Relaxed point defects in Ca3SiO5 (P4/ncc)

Each is one defect in a periodic cell, named by the atoms that it adds and removes. Nearby atoms may have rearranged, and its site needn't be the most stable one. Unless it was free, the lattice is the bulk crystal's, which may come from another functional.

One interstitial O atom (Ca12O21Si4), relaxed in r2SCAN with the lattice free:
37
Lattice="7.062 -0.0033 -0.0017 -0.0033 7.131 0.0017 -0.0025 0.0026 9.915" pbc="T T T"
Ca 1.768 1.703 0.262
O 1.705 3.954 0.833
O 1.827 6.581 0.92
O 6.612 1.681 0.972
O 3.984 1.794 0.976
O 5.295 5.334 1.854
Ca 6.946 3.607 2.369
Ca 3.557 3.677 2.379
Ca 3.643 7.043 2.41
Ca 7.031 6.97 2.409
O 1.788 1.167 3.029
O 1.733 2.622 3.28
O 5.242 3.07 3.933
O 5.356 0.422 3.962
O 0.445 5.271 3.962
O 3.085 5.366 3.968
Ca 5.297 5.304 4.678
Si 5.296 1.757 4.912
Si 1.763 5.31 4.936
Ca 1.762 1.749 5.308
O 3.995 1.706 5.903
O 6.591 1.816 5.91
O 1.708 6.625 5.915
O 1.813 4.025 5.952
O 5.296 5.31 6.9
Ca 7.028 0.006 7.384
Ca 3.563 3.493 7.404
Ca 0.039 3.564 7.414
Ca 3.486 7.07 7.388
O 1.766 1.728 7.937
O 5.238 0.451 8.918
O 3.076 5.272 8.861
O 0.449 5.392 8.866
O 5.35 3.076 8.952
Ca 5.292 5.333 9.492
Si 1.763 5.3 9.83
Si 5.295 1.751 9.909
